Relaxed crystal structures

Zn3PCl2F (Pm), relaxed in r2SCAN:
{"group": "Pm", "cell": {"a": 5.869, "b": 3.888, "c": 6.524, "beta": 88.68}, "sites": [["Zn", "1a", 0, 0, 0], ["Zn", "1a", 0.2776, 0, 0.4838], ["Zn", "1b", 0.4958, 0.5, 0.9276], ["P", "1a", 0.3381, 0, 0.8254], ["Cl", "1a", 0.9218, 0, 0.3428], ["Cl", "1b", 0.4338, 0.5, 0.3153], ["F", "1b", 0.8374, 0.5, 0.9525]]}

Zn2AlO3F (P41), relaxed in r2SCAN:
{"group": "P4_1", "cell": {"a": 5.888, "c": 8.417}, "sites": [["Al", "4a", 0.0088, 0.2329, 0], ["Zn", "4a", 0.4855, 0.2281, 0.0225], ["Zn", "4a", 0.258, 0.2119, 0.3619], ["O", "4a", 0.9931, 0.231, 0.2253], ["O", "4a", 0.2358, 0.9735, 0.52], ["O", "4a", 0.5433, 0.2382, 0.2545], ["F", "4a", 0.2188, 0.5243, 0.4903]]}

Zn2GaO3F (P41), relaxed in r2SCAN:
{"group": "P4_1", "cell": {"a": 5.974, "c": 8.539}, "sites": [["Ga", "4a", 0.0117, 0.2353, 0], ["Zn", "4a", 0.488, 0.2361, 0.0188], ["Zn", "4a", 0.2593, 0.2133, 0.3622], ["O", "4a", 0.9941, 0.2414, 0.2298], ["O", "4a", 0.2416, 0.9702, 0.5143], ["O", "4a", 0.5362, 0.2433, 0.2496], ["F", "4a", 0.2345, 0.5085, 0.494]]}

Zn4GeSiO8 (F-43m), relaxed in r2SCAN:
{"group": "F-43m", "cell": {"a": 8.237}, "sites": [["Si", "4a", 0, 0, 0], ["Ge", "4c", 0.25, 0.25, 0.25], ["Zn", "16e", 0.6257, 0.6257, 0.6257], ["O", "16e", 0.3743, 0.3743, 0.3743], ["O", "16e", 0.8832, 0.8832, 0.8832]]}

MgZn7Ge4O16 (P2), relaxed in r2SCAN:
{"group": "P2", "cell": {"a": 5.919, "b": 5.931, "c": 8.254, "beta": 90.04}, "sites": [["Ge", "1a", 0, 0.2524, 0], ["Ge", "1b", 0, 0.7461, 0.5], ["Ge", "2e", 0.7474, -0.0013, 0.2499], ["Mg", "1c", 0.5, 0.2489, 0], ["Zn", "1d", 0.5, 0.7416, 0.5], ["Zn", "2e", 0.7418, 0.4984, 0.2496], ["Zn", "2e", 0.2496, 0.2474, 0.3747], ["Zn", "2e", 0.752, 0.7484, 0.8763], ["O", "2e", 0.9815, 0.228, 0.2304], ["O", "2e", 0.0184, 0.7693, 0.7307], ["O", "2e", 0.7703, 0.9807, 0.4803], ["O", "2e", 0.2319, 0.0183, 0.9811], ["O", "2e", 0.5311, 0.2272, 0.25], ["O", "2e", 0.468, 0.7697, 0.7533], ["O", "2e", 0.7707, 0.5308, 0.503], ["O", "2e", 0.2323, 0.4638, 0.0036]]}

Zn7Ga2Ge3O16 (P2), relaxed in r2SCAN:
{"group": "P2", "cell": {"a": 5.908, "b": 5.937, "c": 8.281, "beta": 89.99}, "sites": [["Ga", "1a", 0, 0.2527, 0], ["Ge", "1b", 0, 0.7468, 0.5], ["Ge", "2e", 0.7489, -0.002, 0.2498], ["Ga", "1c", 0.5, 0.251, 0], ["Zn", "1d", 0.5, 0.7407, 0.5], ["Zn", "2e", 0.7463, 0.4979, 0.2504], ["Zn", "2e", 0.2414, 0.2472, 0.3743], ["Zn", "2e", 0.7425, 0.749, 0.8752], ["O", "2e", 0.9723, 0.2277, 0.2361], ["O", "2e", 0.015, 0.7697, 0.7318], ["O", "2e", 0.7692, 0.9812, 0.4801], ["O", "2e", 0.2486, 0.0161, 0.9809], ["O", "2e", 0.522, 0.2262, 0.2422], ["O", "2e", 0.4651, 0.7683, 0.748], ["O", "2e", 0.7714, 0.5302, 0.5028], ["O", "2e", 0.2506, 0.4655, 0.004]]}

MgZn7Ge4O16 (P2/m), relaxed in r2SCAN:
{"group": "P2/m", "cell": {"a": 5.888, "b": 5.877, "c": 8.32, "beta": 90.15}, "sites": [["Mg", "1a", 0, 0, 0], ["Zn", "1d", 0.5, 0, 0], ["Zn", "1f", 0, 0.5, 0.5], ["Zn", "1h", 0.5, 0.5, 0.5], ["Zn", "4o", 0.2502, 0.2501, 0.7498], ["Ge", "2m", 0.2489, 0, 0.3741], ["Ge", "2n", 0.2495, 0.5, 0.1239], ["O", "2m", 0.0035, 0, 0.2487], ["O", "2m", 0.4968, 0, 0.2515], ["O", "2n", 0.0031, 0.5, 0.2484], ["O", "2n", 0.497, 0.5, 0.2477], ["O", "4o", 0.2473, 0.2511, 0.0017], ["O", "4o", 0.2497, 0.247, 0.4984]]}

Zn8Ge3SiO16 (P-4m2), relaxed in r2SCAN:
{"group": "P-4m2", "cell": {"a": 5.857, "c": 8.282}, "sites": [["Si", "1a", 0, 0, 0], ["Ge", "1c", 0.5, 0.5, 0.5], ["Ge", "2g", 0, 0.5, 0.2493], ["Zn", "4j", 0.2478, 0, 0.3718], ["Zn", "4k", 0.2465, 0.5, 0.8774], ["O", "4j", 0.2326, 0, 0.1154], ["O", "4k", 0.252, 0.5, 0.6253], ["O", "4k", 0.2487, 0.5, 0.1263], ["O", "4j", 0.2532, 0, 0.6256]]}

Zn8Ge3SiO16 (P-4m2), relaxed in HSEsol:
{"group": "P-4m2", "cell": {"a": 5.812, "c": 8.219}, "sites": [["Si", "1a", 0, 0, 0], ["Ge", "1c", 0.5, 0.5, 0.5], ["Ge", "2g", 0, 0.5, 0.2492], ["Zn", "4j", 0.2478, 0, 0.3719], ["Zn", "4k", 0.2467, 0.5, 0.8773], ["O", "4j", 0.2333, 0, 0.1158], ["O", "4k", 0.2521, 0.5, 0.6252], ["O", "4k", 0.2487, 0.5, 0.1264], ["O", "4j", 0.2533, 0, 0.6256]]}

Zn8Ge3SiO16 (P2), relaxed in r2SCAN:
{"group": "P2", "cell": {"a": 5.91, "b": 5.903, "c": 8.188, "beta": 89.77}, "sites": [["Si", "1a", 0, 0.2508, 0], ["Ge", "1b", 0, 0.7491, 0.5], ["Ge", "2e", 0.7505, 0.0014, 0.2466], ["Zn", "1c", 0.5, 0.2599, 0], ["Zn", "1d", 0.5, 0.7443, 0.5], ["Zn", "2e", 0.7473, 0.5, 0.248], ["Zn", "2e", 0.2478, 0.2496, 0.3712], ["Zn", "2e", 0.752, 0.7483, 0.8792], ["O", "2e", 0.9861, 0.2298, 0.2206], ["O", "2e", 0.0172, 0.7711, 0.7316], ["O", "2e", 0.7708, 0.984, 0.4798], ["O", "2e", 0.2193, 0.0253, 0.9842], ["O", "2e", 0.5348, 0.2304, 0.252], ["O", "2e", 0.4654, 0.771, 0.7587], ["O", "2e", 0.7708, 0.5328, 0.5037], ["O", "2e", 0.2168, 0.457, 0.0053]]}

Zn8Ge3SiO16 (P-4), relaxed in r2SCAN:
{"group": "P-4", "cell": {"a": 7.089, "c": 6.608}, "sites": [["Si", "1c", 0.5, 0.5, 0], ["Ge", "1b", 0, 0, 0.5], ["Ge", "2g", 0, 0.5, 0.7463], ["Zn", "4h", 0.1541, 0.2523, 0.1243], ["Zn", "4h", 0.6474, 0.7487, 0.6321], ["O", "4h", 0.3071, 0.4834, 0.1359], ["O", "4h", 0.7919, 0.9846, 0.645], ["O", "4h", 0.2943, 0.0152, 0.1059], ["O", "4h", 0.7927, 0.5158, 0.6021]]}

Zn2GeO4 (I-42d), relaxed in HSEsol:
{"group": "I-42d", "cell": {"a": 7.074, "c": 6.616}, "sites": [["Ge", "4b", 0, 0, 0.5], ["Zn", "8d", 0.1481, 0.25, 0.125], ["O", "16e", 0.2935, 0.4831, 0.1436]]}
